Relaxed structures from a DFT study of these cases:
- a 2-atom Zn cluster on W(110)
- a single Zn adatom on W(110)
- a 3-atom Zn cluster on W(110)
- a 4-atom Zn cluster on W(110)
- a 5-atom Zn cluster on W(110)
- a 6-atom Zn cluster on W(110)

They can include metastable forms and reference structures, such as a clean host or a free molecule. Learned potentials proposed many of the starting structures, and made any amorphous part.

A slab (W96Zn4), relaxed in r2SCAN+rVV10 with the first 48 atoms held:
100
Lattice="10.9521 -7.7443 0 7.3014 10.3257 0 0 0 25.2" pbc="T T F"
W 7.301 -5.163 2
W 10.039 -5.163 2
W 3.651 -2.581 2
W 6.389 -2.581 2
W 9.127 -2.581 2
W 11.865 -2.581 2
W 0 0 2
W 2.738 0 2
W 5.476 0 2
W 8.214 0 2
W 10.952 0 2
W 13.69 0 2
W 1.825 2.581 2
W 4.563 2.581 2
W 7.301 2.581 2
W 10.039 2.581 2
W 12.778 2.581 2
W 15.516 2.581 2
W 3.651 5.163 2
W 6.389 5.163 2
W 9.127 5.163 2
W 11.865 5.163 2
W 5.476 7.744 2
W 8.214 7.744 2
W 9.127 -6.454 4.236
W 5.476 -3.872 4.236
W 8.214 -3.872 4.236
W 10.952 -3.872 4.236
W 1.825 -1.291 4.236
W 4.563 -1.291 4.236
W 7.301 -1.291 4.236
W 10.039 -1.291 4.236
W 12.778 -1.291 4.236
W 0.913 1.291 4.236
W 3.651 1.291 4.236
W 6.389 1.291 4.236
W 9.127 1.291 4.236
W 11.865 1.291 4.236
W 14.603 1.291 4.236
W 2.738 3.872 4.236
W 5.476 3.872 4.236
W 8.214 3.872 4.236
W 10.952 3.872 4.236
W 13.69 3.872 4.236
W 4.563 6.454 4.236
W 7.301 6.454 4.236
W 10.039 6.454 4.236
W 6.389 9.035 4.236
W 10.949 -7.742 6.491
W 10.045 -5.167 6.486
W 12.774 -5.161 6.491
W 3.655 -2.582 6.488
W 6.384 -2.579 6.478
W 9.135 -2.576 6.471
W 11.875 -2.573 6.468
W 2.734 0.003 6.49
W 5.478 -0.004 6.488
W 8.211 0.001 6.482
W 10.955 0.009 6.464
W 13.693 -0.002 6.478
W 4.564 2.578 6.478
W 7.297 2.582 6.478
W 10.035 2.585 6.477
W 12.77 2.576 6.464
W 15.511 2.569 6.468
W 3.657 5.161 6.478
W 6.391 5.161 6.478
W 9.124 5.167 6.477
W 11.862 5.166 6.482
W 14.601 5.153 6.47
W 5.48 7.739 6.478
W 8.218 7.745 6.478
W 8.194 -3.859 8.603
W 1.828 -1.286 8.648
W 4.575 -1.299 8.648
W 12.788 -1.292 8.636
W 10.061 -1.238 8.64
W 3.647 1.287 8.648
W 6.389 1.293 8.643
W 9.116 1.305 8.646
W 11.861 1.293 8.63
W 14.608 1.281 8.636
W 13.647 3.835 8.64
W 2.753 3.862 8.64
W 5.48 3.871 8.642
W 8.21 3.875 8.64
W 10.934 3.877 8.646
W 4.573 6.447 8.64
W 7.303 6.45 8.642
W 10.037 6.453 8.643
W 6.403 9.024 8.64
W 10.992 -3.812 8.688
W 7.318 -1.284 8.681
W 0.914 1.29 8.701
W 16.385 3.815 8.688
W 12.777 6.436 8.68
Zn 7.501 -5.288 10.685
Zn 10.295 -5.344 10.716
Zn 9.302 -2.722 10.684
Zn 8.95 -4.388 12.544

A slab (W96Zn4), relaxed in RPBE with the first 48 atoms held:
100
Lattice="11.0765 -7.8323 0 7.3843 10.443 0 0 0 25.4863" pbc="T T F"
W 7.384 -5.222 2.023
W 10.153 -5.222 2.023
W 3.692 -2.61 2.023
W 6.462 -2.61 2.023
W 9.231 -2.61 2.023
W 12 -2.61 2.023
W 0 0 2.023
W 2.769 0 2.023
W 5.538 0 2.023
W 8.307 0 2.023
W 11.076 0 2.023
W 13.846 0 2.023
W 1.846 2.61 2.023
W 4.615 2.61 2.023
W 7.384 2.61 2.023
W 10.153 2.61 2.023
W 12.923 2.61 2.023
W 15.692 2.61 2.023
W 3.693 5.222 2.023
W 6.462 5.222 2.023
W 9.231 5.222 2.023
W 12 5.222 2.023
W 5.538 7.832 2.023
W 8.307 7.832 2.023
W 9.231 -6.527 4.284
W 5.538 -3.916 4.284
W 8.307 -3.916 4.284
W 11.076 -3.916 4.284
W 1.846 -1.306 4.284
W 4.615 -1.306 4.284
W 7.384 -1.306 4.284
W 10.153 -1.306 4.284
W 12.923 -1.306 4.284
W 0.923 1.306 4.284
W 3.692 1.306 4.284
W 6.462 1.306 4.284
W 9.231 1.306 4.284
W 12 1.306 4.284
W 14.769 1.306 4.284
W 2.769 3.916 4.284
W 5.538 3.916 4.284
W 8.307 3.916 4.284
W 11.076 3.916 4.284
W 13.846 3.916 4.284
W 4.615 6.527 4.284
W 7.384 6.527 4.284
W 10.153 6.527 4.284
W 6.462 9.138 4.284
W 12.003 -2.602 6.542
W 11.071 0.004 6.548
W 13.839 0.005 6.546
W 1.851 2.618 6.546
W 4.623 2.617 6.542
W 7.391 2.606 6.548
W 10.154 2.611 6.549
W 12.917 2.615 6.548
W 15.685 2.605 6.542
W 3.698 5.229 6.529
W 6.469 5.216 6.545
W 9.237 5.217 6.548
W 5.533 7.824 6.529
W 8.304 7.823 6.542
W 7.38 10.436 6.546
W 7.391 -5.223 6.567
W 10.149 -5.218 6.555
W 3.689 -2.605 6.567
W 6.461 -2.611 6.575
W 9.234 -2.617 6.567
W 2.774 -0.004 6.555
W 5.532 0.001 6.567
W 8.303 -0.007 6.553
W 12.004 5.228 6.552
W 5.545 -3.906 8.739
W 7.377 -1.315 8.739
W 10.148 -1.292 8.735
W 12.914 -1.287 8.726
W 0.923 1.305 8.699
W 6.476 1.304 8.735
W 9.233 1.309 8.731
W 11.989 1.313 8.731
W 14.749 1.307 8.726
W 5.558 3.914 8.726
W 8.318 3.909 8.731
W 11.074 3.913 8.731
W 13.831 3.917 8.735
W 2.816 3.982 8.731
W 4.615 6.527 8.709
W 7.393 6.509 8.726
W 10.16 6.513 8.735
W 6.415 9.072 8.731
W 8.341 -3.94 8.807
W 11.14 -3.844 8.78
W 4.582 -1.282 8.808
W 3.739 1.389 8.78
W 16.568 3.833 8.78
W 9.168 9.065 8.78
Zn 10.131 -5.206 10.818
Zn 12.936 -5.2 10.818
Zn 2.789 -0.015 10.819
Zn 7.369 10.423 10.818

A slab (W96Zn4), relaxed in PBEsol with the first 48 atoms held:
100
Lattice="10.9275 -7.7269 0 7.285 10.3025 0 0 0 25.1433" pbc="T T F"
W 7.285 -5.151 1.995
W 10.017 -5.151 1.995
W 3.643 -2.575 1.995
W 6.375 -2.575 1.995
W 9.106 -2.575 1.995
W 11.838 -2.575 1.995
W 0 0 1.995
W 2.732 0 1.995
W 5.464 0 1.995
W 8.195 0 1.995
W 10.927 0 1.995
W 13.659 0 1.995
W 1.821 2.575 1.995
W 4.553 2.575 1.995
W 7.285 2.575 1.995
W 10.017 2.575 1.995
W 12.749 2.575 1.995
W 15.481 2.575 1.995
W 3.643 5.151 1.995
W 6.375 5.151 1.995
W 9.106 5.151 1.995
W 11.838 5.151 1.995
W 5.464 7.727 1.995
W 8.195 7.727 1.995
W 9.106 -6.439 4.227
W 5.464 -3.863 4.227
W 8.195 -3.863 4.227
W 10.927 -3.863 4.227
W 1.821 -1.288 4.227
W 4.553 -1.288 4.227
W 7.285 -1.288 4.227
W 10.017 -1.288 4.227
W 12.749 -1.288 4.227
W 0.911 1.288 4.227
W 3.643 1.288 4.227
W 6.375 1.288 4.227
W 9.106 1.288 4.227
W 11.838 1.288 4.227
W 14.57 1.288 4.227
W 2.732 3.863 4.227
W 5.464 3.863 4.227
W 8.195 3.863 4.227
W 10.927 3.863 4.227
W 13.659 3.863 4.227
W 4.553 6.439 4.227
W 7.285 6.44 4.227
W 10.017 6.44 4.227
W 6.375 9.015 4.227
W 11.842 -2.565 6.45
W 4.562 2.582 6.45
W 15.472 2.569 6.45
W 3.648 5.16 6.436
W 5.458 7.719 6.436
W 8.192 7.716 6.45
W 7.292 -5.152 6.477
W 10.013 -5.148 6.464
W 3.64 -2.569 6.477
W 6.374 -2.576 6.484
W 9.109 -2.582 6.477
W 2.736 -0.003 6.464
W 5.457 0 6.477
W 8.191 -0.007 6.461
W 10.921 0.004 6.457
W 13.652 0.005 6.455
W 1.828 2.585 6.452
W 7.291 2.571 6.457
W 10.017 2.576 6.457
W 12.743 2.581 6.457
W 6.382 5.146 6.455
W 9.113 5.147 6.457
W 11.843 5.158 6.461
W 7.278 10.293 6.452
W 5.471 -3.853 8.623
W 7.277 -1.299 8.623
W 10.011 -1.274 8.619
W 12.739 -1.268 8.609
W 0.91 1.288 8.567
W 6.39 1.287 8.619
W 9.108 1.291 8.614
W 11.826 1.296 8.613
W 14.548 1.291 8.609
W 2.781 3.933 8.612
W 5.486 3.86 8.609
W 8.207 3.855 8.613
W 10.925 3.861 8.614
W 13.644 3.865 8.619
W 4.553 6.439 8.59
W 7.295 6.42 8.609
W 10.023 6.425 8.619
W 6.325 8.945 8.612
W 8.236 -3.892 8.691
W 10.993 -3.789 8.661
W 4.513 -1.26 8.691
W 3.69 1.374 8.662
W 16.343 3.777 8.661
W 9.041 8.941 8.662
Zn 10.069 -5.188 10.625
Zn 2.683 0.035 10.626
Zn 1.827 2.582 10.627
Zn 7.281 10.295 10.627

A slab (W96Zn4), relaxed in RPBE with the first 48 atoms held:
100
Lattice="11.0765 -7.8323 0 7.3843 10.443 0 0 0 25.4863" pbc="T T F"
W 7.384 -5.222 2.023
W 10.153 -5.222 2.023
W 3.692 -2.61 2.023
W 6.462 -2.61 2.023
W 9.231 -2.61 2.023
W 12 -2.61 2.023
W 0 0 2.023
W 2.769 0 2.023
W 5.538 0 2.023
W 8.307 0 2.023
W 11.076 0 2.023
W 13.846 0 2.023
W 1.846 2.61 2.023
W 4.615 2.61 2.023
W 7.384 2.61 2.023
W 10.153 2.61 2.023
W 12.923 2.61 2.023
W 15.692 2.61 2.023
W 3.693 5.222 2.023
W 6.462 5.222 2.023
W 9.231 5.222 2.023
W 12 5.222 2.023
W 5.538 7.832 2.023
W 8.307 7.832 2.023
W 9.231 -6.527 4.284
W 5.538 -3.916 4.284
W 8.307 -3.916 4.284
W 11.076 -3.916 4.284
W 1.846 -1.306 4.284
W 4.615 -1.306 4.284
W 7.384 -1.306 4.284
W 10.153 -1.306 4.284
W 12.923 -1.306 4.284
W 0.923 1.306 4.284
W 3.692 1.306 4.284
W 6.462 1.306 4.284
W 9.231 1.306 4.284
W 12 1.306 4.284
W 14.769 1.306 4.284
W 2.769 3.916 4.284
W 5.538 3.916 4.284
W 8.307 3.916 4.284
W 11.076 3.916 4.284
W 13.846 3.916 4.284
W 4.615 6.527 4.284
W 7.384 6.527 4.284
W 10.153 6.527 4.284
W 6.462 9.138 4.284
W 9.239 -2.607 6.545
W 12.007 -2.603 6.543
W 11.079 0.008 6.537
W 10.149 2.614 6.55
W 12.916 2.605 6.537
W 15.687 2.601 6.543
W 14.768 5.212 6.545
W 11.072 -7.831 6.561
W 10.158 -5.225 6.56
W 12.92 -5.218 6.561
W 3.696 -2.611 6.56
W 6.458 -2.608 6.552
W 2.765 0.003 6.562
W 5.54 -0.004 6.56
W 8.305 0.001 6.554
W 13.848 -0.002 6.551
W 4.616 2.607 6.55
W 7.38 2.611 6.551
W 3.697 5.22 6.552
W 6.463 5.22 6.55
W 9.229 5.225 6.55
W 11.998 5.224 6.554
W 5.541 7.828 6.552
W 8.311 7.833 6.551
W 8.286 -3.901 8.709
W 1.848 -1.303 8.738
W 4.623 -1.311 8.739
W 10.171 -1.259 8.738
W 12.932 -1.305 8.729
W 3.691 1.303 8.738
W 6.462 1.309 8.734
W 9.222 1.319 8.736
W 11.998 1.307 8.722
W 14.771 1.297 8.729
W 2.784 3.908 8.73
W 5.542 3.916 8.733
W 8.304 3.918 8.731
W 11.061 3.92 8.736
W 13.808 3.884 8.738
W 4.624 6.521 8.732
W 7.385 6.523 8.733
W 10.15 6.525 8.734
W 6.474 9.127 8.73
W 11.112 -3.862 8.782
W 7.397 -1.296 8.766
W 0.932 1.299 8.785
W 16.576 3.865 8.782
W 12.918 6.512 8.766
Zn 10.533 -5.489 10.9
Zn 7.591 -5.349 10.861
Zn 9.422 -2.765 10.862
Zn 9.143 -4.509 12.849

A slab (W96Zn4), relaxed in PBEsol with the first 48 atoms held:
100
Lattice="10.9275 -7.7269 0 7.285 10.3025 0 0 0 25.1433" pbc="T T F"
W 7.285 -5.151 1.995
W 10.017 -5.151 1.995
W 3.643 -2.575 1.995
W 6.375 -2.575 1.995
W 9.106 -2.575 1.995
W 11.838 -2.575 1.995
W 0 0 1.995
W 2.732 0 1.995
W 5.464 0 1.995
W 8.195 0 1.995
W 10.927 0 1.995
W 13.659 0 1.995
W 1.821 2.575 1.995
W 4.553 2.575 1.995
W 7.285 2.575 1.995
W 10.017 2.575 1.995
W 12.749 2.575 1.995
W 15.481 2.575 1.995
W 3.643 5.151 1.995
W 6.375 5.151 1.995
W 9.106 5.151 1.995
W 11.838 5.151 1.995
W 5.464 7.727 1.995
W 8.195 7.727 1.995
W 9.106 -6.439 4.227
W 5.464 -3.863 4.227
W 8.195 -3.863 4.227
W 10.927 -3.863 4.227
W 1.821 -1.288 4.227
W 4.553 -1.288 4.227
W 7.285 -1.288 4.227
W 10.017 -1.288 4.227
W 12.749 -1.288 4.227
W 0.911 1.288 4.227
W 3.643 1.288 4.227
W 6.375 1.288 4.227
W 9.106 1.288 4.227
W 11.838 1.288 4.227
W 14.57 1.288 4.227
W 2.732 3.863 4.227
W 5.464 3.863 4.227
W 8.195 3.863 4.227
W 10.927 3.863 4.227
W 13.659 3.863 4.227
W 4.553 6.439 4.227
W 7.285 6.44 4.227
W 10.017 6.44 4.227
W 6.375 9.015 4.227
W 9.115 -2.57 6.45
W 11.847 -2.566 6.449
W 10.931 0.009 6.444
W 12.741 2.569 6.444
W 15.475 2.565 6.449
W 14.567 5.141 6.45
W 10.924 -7.724 6.471
W 10.023 -5.155 6.468
W 12.745 -5.149 6.471
W 3.648 -2.576 6.469
W 6.371 -2.573 6.462
W 2.727 0.003 6.471
W 5.466 -0.005 6.469
W 8.192 0.001 6.464
W 13.663 -0.002 6.46
W 4.553 2.571 6.459
W 7.281 2.576 6.458
W 10.013 2.579 6.458
W 3.647 5.149 6.46
W 6.376 5.15 6.458
W 9.105 5.155 6.458
W 11.836 5.154 6.464
W 5.468 7.723 6.46
W 8.2 7.729 6.459
W 8.177 -3.851 8.575
W 1.823 -1.285 8.621
W 4.563 -1.295 8.623
W 12.759 -1.287 8.612
W 10.038 -1.236 8.618
W 3.64 1.285 8.621
W 6.375 1.29 8.617
W 9.097 1.303 8.619
W 11.837 1.288 8.603
W 14.572 1.278 8.612
W 13.617 3.826 8.617
W 2.747 3.856 8.614
W 5.468 3.863 8.615
W 8.192 3.866 8.614
W 10.91 3.868 8.619
W 4.562 6.433 8.614
W 7.287 6.436 8.615
W 10.015 6.438 8.617
W 6.387 9.003 8.614
W 10.963 -3.805 8.66
W 7.302 -1.279 8.654
W 0.913 1.286 8.672
W 16.348 3.811 8.66
W 12.746 6.42 8.654
Zn 10.32 -5.365 10.698
Zn 7.476 -5.27 10.661
Zn 9.28 -2.716 10.66
Zn 8.949 -4.396 12.511

A slab (W96Zn5), relaxed in r2SCAN+rVV10 with the first 48 atoms held:
101
Lattice="10.9521 -7.7443 0 7.3014 10.3257 0 0 0 25.2" pbc="T T F"
W 7.301 -5.163 2
W 10.039 -5.163 2
W 3.651 -2.581 2
W 6.389 -2.581 2
W 9.127 -2.581 2
W 11.865 -2.581 2
W 0 0 2
W 2.738 0 2
W 5.476 0 2
W 8.214 0 2
W 10.952 0 2
W 13.69 0 2
W 1.825 2.581 2
W 4.563 2.581 2
W 7.301 2.581 2
W 10.039 2.581 2
W 12.778 2.581 2
W 15.516 2.581 2
W 3.651 5.163 2
W 6.389 5.163 2
W 9.127 5.163 2
W 11.865 5.163 2
W 5.476 7.744 2
W 8.214 7.744 2
W 9.127 -6.454 4.236
W 5.476 -3.872 4.236
W 8.214 -3.872 4.236
W 10.952 -3.872 4.236
W 1.825 -1.291 4.236
W 4.563 -1.291 4.236
W 7.301 -1.291 4.236
W 10.039 -1.291 4.236
W 12.778 -1.291 4.236
W 0.913 1.291 4.236
W 3.651 1.291 4.236
W 6.389 1.291 4.236
W 9.127 1.291 4.236
W 11.865 1.291 4.236
W 14.603 1.291 4.236
W 2.738 3.872 4.236
W 5.476 3.872 4.236
W 8.214 3.872 4.236
W 10.952 3.872 4.236
W 13.69 3.872 4.236
W 4.563 6.454 4.236
W 7.301 6.454 4.236
W 10.039 6.454 4.236
W 6.389 9.035 4.236
W 10.945 -7.74 6.478
W 10.036 -5.165 6.477
W 12.771 -5.158 6.475
W 3.658 -2.572 6.464
W 6.4 -2.582 6.462
W 9.135 -2.584 6.476
W 11.871 -2.577 6.48
W 2.729 0.005 6.474
W 5.47 -0.007 6.457
W 8.215 -0.007 6.472
W 10.95 0.005 6.499
W 13.694 -0.001 6.499
W 4.553 2.574 6.468
W 7.294 2.571 6.472
W 10.04 2.576 6.47
W 12.779 2.578 6.484
W 15.508 2.577 6.485
W 3.659 5.162 6.494
W 6.383 5.167 6.479
W 9.123 5.173 6.464
W 11.87 5.172 6.47
W 14.605 5.158 6.482
W 5.481 7.738 6.496
W 8.222 7.752 6.477
W 9.123 -6.449 8.64
W 11.854 -6.441 8.643
W 8.232 -3.879 8.647
W 10.953 -3.878 8.639
W 13.675 -3.87 8.645
W 1.81 -1.26 8.637
W 4.561 -1.28 8.619
W 7.314 -1.313 8.63
W 12.79 -1.289 8.646
W 6.348 1.226 8.64
W 3.627 1.299 8.634
W 14.59 1.284 8.645
W 17.334 1.305 8.648
W 8.217 3.871 8.594
W 10.96 3.875 8.626
W 5.527 -3.84 8.652
W 10.046 -1.306 8.652
W 9.07 1.224 8.71
W 11.833 1.283 8.702
W 5.429 3.787 8.686
W 13.69 3.887 8.682
W 4.609 6.423 8.722
W 7.372 6.526 8.69
W 10.1 6.538 8.674
Zn 6.434 5.12 10.646
Zn 7.31 2.58 10.652
Zn 9.985 2.676 10.68
Zn 9.055 5.221 10.69
Zn 11.674 5.247 10.663

A slab (W96Zn5), relaxed in r2SCAN+rVV10 with the first 48 atoms held:
101
Lattice="10.9521 -7.7443 0 7.3014 10.3257 0 0 0 25.2" pbc="T T F"
W 7.301 -5.163 2
W 10.039 -5.163 2
W 3.651 -2.581 2
W 6.389 -2.581 2
W 9.127 -2.581 2
W 11.865 -2.581 2
W 0 0 2
W 2.738 0 2
W 5.476 0 2
W 8.214 0 2
W 10.952 0 2
W 13.69 0 2
W 1.825 2.581 2
W 4.563 2.581 2
W 7.301 2.581 2
W 10.039 2.581 2
W 12.778 2.581 2
W 15.516 2.581 2
W 3.651 5.163 2
W 6.389 5.163 2
W 9.127 5.163 2
W 11.865 5.163 2
W 5.476 7.744 2
W 8.214 7.744 2
W 9.127 -6.454 4.236
W 5.476 -3.872 4.236
W 8.214 -3.872 4.236
W 10.952 -3.872 4.236
W 1.825 -1.291 4.236
W 4.563 -1.291 4.236
W 7.301 -1.291 4.236
W 10.039 -1.291 4.236
W 12.778 -1.291 4.236
W 0.913 1.291 4.236
W 3.651 1.291 4.236
W 6.389 1.291 4.236
W 9.127 1.291 4.236
W 11.865 1.291 4.236
W 14.603 1.291 4.236
W 2.738 3.872 4.236
W 5.476 3.872 4.236
W 8.214 3.872 4.236
W 10.952 3.872 4.236
W 13.69 3.872 4.236
W 4.563 6.454 4.236
W 7.301 6.454 4.236
W 10.039 6.454 4.236
W 6.389 9.035 4.236
W 10.037 -5.163 6.493
W 12.774 -5.157 6.488
W 3.648 -2.577 6.484
W 6.385 -2.591 6.474
W 9.125 -2.592 6.464
W 11.869 -2.585 6.476
W 14.596 -2.58 6.488
W 0.005 0.001 6.48
W 2.741 0.002 6.485
W 5.472 0.002 6.483
W 8.213 0 6.457
W 10.961 0.005 6.464
W 13.689 0.002 6.493
W 4.564 2.581 6.486
W 7.298 2.585 6.483
W 10.047 2.588 6.474
W 12.785 2.586 6.473
W 15.524 2.576 6.478
W 6.387 5.159 6.485
W 9.122 5.164 6.484
W 11.861 5.165 6.457
W 14.601 5.155 6.472
W 5.476 7.739 6.48
W 8.213 7.745 6.478
W 13.67 -3.858 8.647
W 1.822 -1.289 8.643
W 7.284 -1.278 8.633
W 10.05 -1.299 8.601
W 0.912 1.289 8.647
W 3.657 1.284 8.646
W 9.109 1.303 8.633
W 14.631 1.282 8.649
W 16.446 3.848 8.649
W 5.484 3.869 8.646
W 10.976 3.929 8.648
W 13.705 3.862 8.632
W 12.732 6.412 8.648
W 4.564 6.455 8.647
W 7.299 6.456 8.643
W 6.401 9.026 8.646
W 8.179 -3.942 8.693
W 10.935 -3.889 8.691
W 4.556 -1.302 8.685
W 12.788 -1.269 8.691
W 6.375 1.3 8.677
W 11.918 1.347 8.693
W 8.222 3.883 8.685
W 10.015 6.471 8.654
Zn 6.562 -2.647 10.656
Zn 9.195 -2.549 10.672
Zn 8.293 -0.056 10.699
Zn 10.944 -0.075 10.672
Zn 10.158 2.441 10.657

A slab (W96Zn5), relaxed in r2SCAN+rVV10 with the first 48 atoms held:
101
Lattice="10.9521 -7.7443 0 7.3014 10.3257 0 0 0 25.2" pbc="T T F"
W 7.301 -5.163 2
W 10.039 -5.163 2
W 3.651 -2.581 2
W 6.389 -2.581 2
W 9.127 -2.581 2
W 11.865 -2.581 2
W 0 0 2
W 2.738 0 2
W 5.476 0 2
W 8.214 0 2
W 10.952 0 2
W 13.69 0 2
W 1.825 2.581 2
W 4.563 2.581 2
W 7.301 2.581 2
W 10.039 2.581 2
W 12.778 2.581 2
W 15.516 2.581 2
W 3.651 5.163 2
W 6.389 5.163 2
W 9.127 5.163 2
W 11.865 5.163 2
W 5.476 7.744 2
W 8.214 7.744 2
W 9.127 -6.454 4.236
W 5.476 -3.872 4.236
W 8.214 -3.872 4.236
W 10.952 -3.872 4.236
W 1.825 -1.291 4.236
W 4.563 -1.291 4.236
W 7.301 -1.291 4.236
W 10.039 -1.291 4.236
W 12.778 -1.291 4.236
W 0.913 1.291 4.236
W 3.651 1.291 4.236
W 6.389 1.291 4.236
W 9.127 1.291 4.236
W 11.865 1.291 4.236
W 14.603 1.291 4.236
W 2.738 3.872 4.236
W 5.476 3.872 4.236
W 8.214 3.872 4.236
W 10.952 3.872 4.236
W 13.69 3.872 4.236
W 4.563 6.454 4.236
W 7.301 6.454 4.236
W 10.039 6.454 4.236
W 6.389 9.035 4.236
W 3.66 -2.568 6.447
W 5.467 -0.013 6.447
W 10.946 -7.741 6.476
W 7.306 -5.168 6.476
W 10.039 -5.163 6.477
W 12.772 -5.158 6.476
W 6.398 -2.588 6.474
W 9.133 -2.585 6.476
W 11.869 -2.575 6.481
W 2.729 0.006 6.474
W 8.215 -0.012 6.468
W 10.947 0.01 6.5
W 13.69 0 6.504
W 4.551 2.579 6.468
W 7.295 2.572 6.465
W 10.045 2.577 6.49
W 12.766 2.583 6.5
W 15.511 2.575 6.481
W 3.662 5.161 6.501
W 6.383 5.167 6.49
W 9.134 5.173 6.465
W 11.877 5.166 6.468
W 5.481 7.734 6.501
W 8.213 7.757 6.468
W 9.126 -6.454 8.636
W 11.859 -6.449 8.641
W 5.503 -3.877 8.64
W 8.22 -3.876 8.641
W 10.953 -3.871 8.636
W 13.683 -3.869 8.647
W 1.812 -1.267 8.64
W 4.563 -1.291 8.611
W 7.315 -1.314 8.64
W 10.045 -1.296 8.647
W 12.787 -1.278 8.648
W 6.333 1.213 8.596
W 3.624 1.296 8.64
W 14.594 1.278 8.648
W 17.335 1.296 8.647
W 8.214 3.872 8.57
W 13.697 3.869 8.647
W 10.094 6.532 8.596
W 9.063 1.237 8.717
W 11.823 1.32 8.719
W 5.447 3.794 8.717
W 10.981 3.95 8.717
W 4.605 6.425 8.718
W 7.365 6.507 8.717
Zn 7.221 2.46 10.657
Zn 9.885 2.69 10.73
Zn 6.55 5.048 10.73
Zn 9.215 5.279 10.657
Zn 8.219 3.869 12.398

A slab (W96Zn5), relaxed in RPBE with the first 48 atoms held:
101
Lattice="11.0765 -7.8323 0 7.3843 10.443 0 0 0 25.4863" pbc="T T F"
W 7.384 -5.222 2.023
W 10.153 -5.222 2.023
W 3.692 -2.61 2.023
W 6.462 -2.61 2.023
W 9.231 -2.61 2.023
W 12 -2.61 2.023
W 0 0 2.023
W 2.769 0 2.023
W 5.538 0 2.023
W 8.307 0 2.023
W 11.076 0 2.023
W 13.846 0 2.023
W 1.846 2.61 2.023
W 4.615 2.61 2.023
W 7.384 2.61 2.023
W 10.153 2.61 2.023
W 12.923 2.61 2.023
W 15.692 2.61 2.023
W 3.693 5.222 2.023
W 6.462 5.222 2.023
W 9.231 5.222 2.023
W 12 5.222 2.023
W 5.538 7.832 2.023
W 8.307 7.832 2.023
W 9.231 -6.527 4.284
W 5.538 -3.916 4.284
W 8.307 -3.916 4.284
W 11.076 -3.916 4.284
W 1.846 -1.306 4.284
W 4.615 -1.306 4.284
W 7.384 -1.306 4.284
W 10.153 -1.306 4.284
W 12.923 -1.306 4.284
W 0.923 1.306 4.284
W 3.692 1.306 4.284
W 6.462 1.306 4.284
W 9.231 1.306 4.284
W 12 1.306 4.284
W 14.769 1.306 4.284
W 2.769 3.916 4.284
W 5.538 3.916 4.284
W 8.307 3.916 4.284
W 11.076 3.916 4.284
W 13.846 3.916 4.284
W 4.615 6.527 4.284
W 7.384 6.527 4.284
W 10.153 6.527 4.284
W 6.462 9.138 4.284
W 10.15 -5.223 6.549
W 12.916 -5.217 6.548
W 3.7 -2.603 6.538
W 6.472 -2.61 6.534
W 9.238 -2.613 6.548
W 2.76 0.004 6.548
W 5.532 -0.007 6.529
W 8.307 -0.005 6.546
W 4.606 2.604 6.541
W 7.377 2.602 6.547
W 10.153 2.607 6.546
W 9.226 5.231 6.54
W 12.004 5.231 6.543
W 11.07 -7.829 6.551
W 12.005 -2.606 6.552
W 11.073 0.006 6.572
W 13.849 -0.001 6.572
W 12.924 2.607 6.556
W 15.683 2.608 6.557
W 3.699 5.22 6.565
W 6.455 5.226 6.554
W 14.771 5.218 6.555
W 5.542 7.828 6.567
W 8.316 7.838 6.552
W 9.228 -6.52 8.732
W 11.989 -6.516 8.733
W 5.585 -3.886 8.744
W 8.325 -3.922 8.736
W 11.077 -3.921 8.732
W 13.83 -3.916 8.735
W 1.835 -1.278 8.73
W 4.613 -1.296 8.712
W 7.394 -1.324 8.721
W 10.159 -1.319 8.742
W 12.931 -1.306 8.738
W 6.423 1.245 8.733
W 3.671 1.311 8.725
W 14.757 1.301 8.737
W 17.532 1.32 8.737
W 8.311 3.914 8.696
W 11.091 3.92 8.725
W 9.177 1.245 8.803
W 11.97 1.295 8.789
W 5.491 3.837 8.779
W 13.849 3.931 8.768
W 4.646 6.504 8.807
W 7.446 6.595 8.785
W 10.208 6.605 8.769
Zn 7.329 2.633 10.82
Zn 6.374 5.267 10.83
Zn 11.794 5.328 10.835
Zn 10.11 2.706 10.853
Zn 9.075 5.362 10.874
